Relaxed crystal structures

Ti4Si2N7 (R-3m), relaxed in r2SCAN:
{"group": "R-3m", "cell": {"a": 2.96, "c": 51.422}, "sites": [["N", "3a", 0, 0, 0], ["Ti", "6c", 0, 0, 0.6908], ["N", "6c", 0, 0, 0.3812], ["Ti", "6c", 0, 0, 0.0719], ["N", "6c", 0, 0, 0.7602], ["Si", "6c", 0, 0, 0.7941], ["N", "6c", 0, 0, 0.1368]]}

Ti4Ge2N7 (P-3m1), relaxed in r2SCAN:
{"group": "P-3m1", "cell": {"a": 3.025, "c": 17.294}, "sites": [["N", "1a", 0, 0, 0], ["Ti", "2d", "1/3", "2/3", 0.0704], ["N", "2d", "2/3", "1/3", 0.1403], ["Ti", "2c", 0, 0, 0.2115], ["N", "2d", "1/3", "2/3", 0.2738], ["Ge", "2d", "1/3", "2/3", 0.3812], ["N", "2d", "2/3", "1/3", 0.4151]]}

Ti5Ge2N8 (R-3m), relaxed in r2SCAN:
{"group": "R-3m", "cell": {"a": 3.022, "c": 59.178}, "sites": [["Ti", "3a", 0, 0, 0], ["N", "6c", 0, 0, 0.3537], ["Ti", "6c", 0, 0, 0.7077], ["N", "6c", 0, 0, 0.0616], ["Ti", "6c", 0, 0, 0.4157], ["N", "6c", 0, 0, 0.7672], ["Ge", "6c", 0, 0, 0.7986], ["N", "6c", 0, 0, 0.1419]]}

Ti4Si2N7 (P-3m1), relaxed in PBEsol:
{"group": "P-3m1", "cell": {"a": 2.948, "c": 17.035}, "sites": [["N", "1a", 0, 0, 0], ["Ti", "2d", "1/3", "2/3", 0.0719], ["N", "2d", "2/3", "1/3", 0.1432], ["Ti", "2c", 0, 0, 0.2151], ["N", "2d", "1/3", "2/3", 0.2804], ["Si", "2d", "1/3", "2/3", 0.3828], ["N", "2d", "2/3", "1/3", 0.4115]]}

Ti4Ge2N7 (R3m), relaxed in r2SCAN:
{"group": "R3m", "cell": {"a": 5.941, "c": 14.474}, "sites": [["Ti", "3a", 0, 0, 0], ["Ti", "9b", 0.5039, 0.4961, 0.5026], ["Ge", "3a", 0, 0, 0.3772], ["Ge", "3a", 0, 0, 0.6278], ["N", "3a", 0, 0, 0.2453], ["N", "9b", 0.1588, 0.8412, 0.0796], ["N", "9b", 0.8396, 0.1604, 0.9052]]}

Ti4Ge2N7 (R-3m), relaxed in r2SCAN:
{"group": "R-3m", "cell": {"a": 3.023, "c": 52.895}, "sites": [["N", "3a", 0, 0, 0], ["Ti", "6c", 0, 0, 0.3563], ["N", "6c", 0, 0, 0.7126], ["Ti", "6c", 0, 0, 0.0692], ["N", "6c", 0, 0, 0.4229], ["Ge", "6c", 0, 0, 0.458], ["N", "6c", 0, 0, 0.8025]]}
